Relaxed structures from a DFT study of a free-standing (011) film of 8 cation layers cut from monoclinic (P21/c) HfO2; with 1 × (O replaced by 2 F) on each face per 37 Å² cell

They can include metastable forms, forms that only their symmetry keeps from distorting, and reference structures, such as a clean host or a free molecule. Many lattices were held, and may come from another functional. Learned potentials proposed many of the starting structures, and made any amorphous part.

A film (4 F, 16 Hf and 30 O atoms), relaxed in r2SCAN+rVV10:
50
Lattice="5.0868 0 0 0.8486 7.3276 0 0 0 30.5" pbc="T T F"
F 2.512 4.354 7.009
F 3.349 0.056 8.528
O 0.71 2.801 8.827
Hf 2.149 4.352 8.877
O 1.555 6.433 8.958
Hf 1.667 0.996 9.235
O 3.026 2.54 9.558
O 3.906 4.926 9.734
Hf 5.092 6.465 10.33
Hf 4.647 3.108 10.606
O 0.152 1.061 10.673
O 1.09 4.612 10.782
O 2.53 0.206 10.928
O 3.451 3.655 12.208
O 5.686 6.492 12.385
Hf 1.314 0.654 12.527
O 0.691 2.689 12.546
Hf 1.742 4.612 12.805
O 2.918 6.183 13.353
O 3.03 1.216 13.484
Hf 4.202 2.785 14.009
O 5.263 4.71 14.287
Hf 4.628 6.743 14.334
O 0.257 0.892 14.44
O 2.494 3.748 14.6
O 3.444 7.276 15.901
O 4.832 2.805 16.061
Hf 1.309 4.282 16.166
O 5.761 6.315 16.213
Hf 0.887 0.912 16.492
O 2.058 2.481 17.017
O 3.019 4.841 17.148
Hf 4.195 6.412 17.696
O 4.398 1.008 17.954
Hf 3.775 3.042 17.973
O 5.339 4.532 18.115
O 1.637 0.041 18.292
O 2.559 3.491 19.573
O 4.847 6.413 19.719
O 4.937 2.636 19.827
Hf 0.441 0.588 19.894
Hf 0.845 4.559 20.171
O 2.031 6.098 20.767
O 2.064 1.156 20.941
Hf 3.421 2.7 21.265
O 4.382 4.592 21.543
Hf 3.788 6.672 21.624
O 4.38 0.896 21.674
F 1.74 3.64 21.973
F 3.42 6.675 23.491
